Relaxed structures: P63/mmc Ti3AlC2(0001) on Pm-3m NbRh3(111)

3 cells of Ti3AlC2(0001) on 1 of NbRh3(111), with [01-10] along [10-1]; the film is strained by +2.8% and +2.8% in the plane and −1.5% along its normal. The learned potential PET-MAD placed the film on the substrate, for up to three pairs of terminations. DFT then relaxed up to 6 Å on each side of the interface, with the rest of the substrate held and the rest of the film rigid, and the same atoms of each slab alone.

The interface (6 Al, 12 C, 6 Nb, 18 Rh and 18 Ti atoms), relaxed in r2SCAN+rVV10:
60
Lattice="5.4584 0 0 -2.7292 4.7271 0 0 0 43.2" pbc="T T F"
Rh 0.001 1.598 6.89
Rh -1.35 3.929 6.888
Rh 1.344 3.933 6.887
Nb 2.73 1.577 6.988
Nb -0.005 3.155 8.99
Rh 1.36 0.788 9.094
Rh 4.095 0.787 9.095
Rh 2.728 3.155 9.094
Nb 0 0 11.314
Rh 2.729 0 11.314
Rh -1.365 2.364 11.314
Rh 1.365 2.364 11.314
Rh -0.015 1.575 13.525
Nb 2.723 1.571 13.473
Rh -1.371 3.938 13.525
Rh 1.351 3.93 13.532
Rh 1.34 0.812 15.72
Rh 4.052 0.778 15.732
Rh 2.724 3.121 15.737
Nb -0.007 3.167 15.896
Nb 2.703 4.664 17.784
Rh 2.654 0.043 18.025
Rh -1.304 2.292 18.046
Rh 1.4 2.401 18.097
Ti 0.609 1.123 20.347
Ti 3.272 2.623 20.318
Ti 0.592 4.152 20.31
C 2.408 1.043 21.386
C -0.346 2.629 21.401
C 2.411 4.224 21.363
Ti 4.215 1.052 22.657
Ti 1.492 2.634 22.674
Ti -1.24 4.206 22.658
C 0.579 1.056 23.944
C 3.306 2.632 23.939
C 0.579 4.206 23.94
Ti 2.396 1.052 24.992
Ti -0.333 2.628 24.992
Ti 2.396 4.204 24.992
Al 4.217 1.052 27.253
Al 1.488 2.627 27.253
Al -1.241 4.203 27.253
Ti 2.396 1.053 29.515
Ti -0.334 2.629 29.515
Ti 2.396 4.205 29.515
C 0.576 1.054 30.561
C 3.305 2.63 30.561
C 0.576 4.205 30.561
Ti 4.212 1.054 31.832
Ti 1.483 2.63 31.832
Ti -1.246 4.205 31.832
C 2.394 1.052 33.102
C -0.335 2.628 33.102
C 2.394 4.204 33.102
Ti 0.574 1.053 34.155
Ti 3.303 2.628 34.155
Ti 0.574 4.204 34.155
Al 4.223 1.054 36.368
Al 1.493 2.63 36.368
Al -1.236 4.205 36.368

The slab of Pm-3m NbRh3(111) alone (6 Nb and 18 Rh atoms), relaxed in r2SCAN+rVV10:
24
Lattice="5.4584 0 0 -2.7292 4.7271 0 0 0 25.6" pbc="T T F"
Rh 0.001 1.598 7.275
Rh -1.35 3.929 7.273
Rh 1.344 3.933 7.273
Nb 2.73 1.577 7.373
Nb -0.005 3.155 9.376
Rh 1.36 0.788 9.48
Rh 4.095 0.787 9.48
Rh 2.728 3.155 9.48
Nb 0 0 11.7
Rh 2.729 0 11.7
Rh -1.365 2.364 11.7
Rh 1.365 2.364 11.7
Rh 0.001 1.579 13.914
Nb 2.732 1.574 13.877
Rh -1.359 3.935 13.918
Rh 1.362 3.936 13.914
Rh 1.359 0.784 16.124
Rh 4.097 0.785 16.123
Rh 2.729 3.156 16.123
Nb -0.002 3.151 16.25
Nb -2.722 4.722 18.227
Rh -1.347 2.366 18.326
Rh 1.365 2.362 18.322
Rh 0.005 4.709 18.325

The strained slab of P63/mmc Ti3AlC2(0001) alone (6 Al, 12 C and 18 Ti atoms), relaxed in r2SCAN+rVV10:
36
Lattice="5.4584 0 0 -2.7292 4.7271 0 0 0 30.24" pbc="T T F"
Ti 0.528 1.051 7.105
Ti 3.257 2.626 7.105
Ti 0.528 4.202 7.105
C 2.346 1.048 8.069
C -0.383 2.624 8.069
C 2.346 4.2 8.069
Ti 4.166 1.048 9.402
Ti 1.437 2.624 9.402
Ti -1.293 4.199 9.402
C 0.527 1.049 10.664
C 3.257 2.625 10.664
C 0.527 4.2 10.664
Ti 2.346 1.047 11.71
Ti -0.383 2.623 11.71
Ti 2.346 4.199 11.71
Al 4.167 1.047 13.971
Al 1.438 2.623 13.971
Al -1.291 4.198 13.971
Ti 2.346 1.048 16.233
Ti -0.384 2.624 16.233
Ti 2.346 4.2 16.233
C 0.526 1.049 17.279
C 3.255 2.625 17.279
C 0.526 4.2 17.279
Ti 4.162 1.049 18.549
Ti 1.433 2.625 18.549
Ti -1.297 4.201 18.549
C 2.344 1.048 19.82
C -0.385 2.623 19.82
C 2.344 4.199 19.82
Ti 0.524 1.048 20.873
Ti 3.253 2.623 20.873
Ti 0.524 4.199 20.873
Al 4.172 1.049 23.086
Al 1.443 2.625 23.086
Al -1.286 4.2 23.086

The interface (6 Al, 12 C, 6 Nb, 18 Rh and 18 Ti atoms), relaxed in r2SCAN+rVV10:
60
Lattice="5.4584 0 0 -2.7292 4.7271 0 0 0 43.2" pbc="T T F"
Rh 0.001 1.598 7.029
Rh -1.35 3.929 7.027
Rh 1.344 3.933 7.027
Nb 2.73 1.577 7.127
Nb -0.005 3.155 9.13
Rh 1.36 0.788 9.234
Rh 4.095 0.787 9.234
Rh 2.728 3.155 9.234
Nb 0 0 11.453
Rh 2.729 0 11.453
Rh -1.365 2.364 11.453
Rh 1.365 2.364 11.453
Nb 2.734 1.572 13.602
Rh 0.002 1.579 13.666
Rh -1.362 3.936 13.666
Rh 1.361 3.94 13.665
Rh 1.391 0.788 15.858
Rh 4.09 0.806 15.863
Rh 2.718 3.127 15.857
Nb -0.001 3.155 16.097
Nb -2.718 4.719 17.895
Rh 2.792 0.03 18.195
Rh 1.361 2.3 18.183
Rh 4.046 2.399 18.191
Al -0.221 1.587 20.236
Al 1.467 3.727 20.235
Al -1.23 4.12 20.24
Ti 2.738 1.569 22.423
Ti 0.005 3.145 22.542
Ti -2.723 4.722 22.531
C 3.636 0.018 23.542
C 0.942 1.569 23.542
C 3.632 3.127 23.544
Ti 1.831 0.003 24.823
Ti 4.547 1.572 24.823
Ti 1.831 3.137 24.824
C 2.736 1.571 26.102
C 0.007 3.146 26.102
C -2.722 4.722 26.102
Ti 0.917 1.57 27.147
Ti -1.812 3.146 27.147
Ti 0.917 4.722 27.147
Al -0.9 1.571 29.409
Al 1.829 3.147 29.409
Al -0.9 4.722 29.409
Ti 0.917 1.57 31.672
Ti -1.812 3.146 31.672
Ti 0.917 4.721 31.672
C 2.738 1.569 32.713
C 0.009 3.145 32.713
C -2.721 4.721 32.713
Ti -0.901 1.57 33.964
Ti 1.828 3.145 33.964
Ti -0.901 4.721 33.964
C 0.918 1.568 35.296
C -1.811 3.144 35.296
C 0.918 4.72 35.296
Ti 2.737 1.569 36.227
Ti 0.008 3.144 36.227
Ti -2.721 4.72 36.227

The strained slab of P63/mmc Ti3AlC2(0001) alone (6 Al, 12 C and 18 Ti atoms), relaxed in r2SCAN+rVV10:
36
Lattice="5.4584 0 0 -2.7292 4.7271 0 0 0 30.24" pbc="T T F"
Al -0.896 1.572 7.144
Al 1.833 3.148 7.144
Al -0.896 4.724 7.144
Ti 2.74 1.57 9.347
Ti 0.01 3.146 9.347
Ti -2.719 4.721 9.347
C 0.921 1.572 10.408
C -1.808 3.148 10.408
C 0.921 4.724 10.408
Ti -0.898 1.572 11.677
Ti 1.831 3.148 11.677
Ti -0.898 4.723 11.677
C 2.74 1.572 12.962
C 0.011 3.147 12.962
C -2.718 4.723 12.962
Ti 0.921 1.571 14.007
Ti -1.808 3.147 14.007
Ti 0.921 4.723 14.007
Al -0.896 1.572 16.269
Al 1.833 3.148 16.269
Al -0.896 4.723 16.269
Ti 0.921 1.571 18.532
Ti -1.808 3.147 18.532
Ti 0.921 4.722 18.532
C 2.742 1.571 19.573
C 0.012 3.146 19.573
C -2.717 4.722 19.573
Ti -0.897 1.571 20.824
Ti 1.832 3.146 20.824
Ti -0.897 4.722 20.824
C 0.922 1.569 22.156
C -1.807 3.145 22.156
C 0.922 4.721 22.156
Ti 2.741 1.57 23.087
Ti 0.012 3.146 23.087
Ti -2.717 4.721 23.087
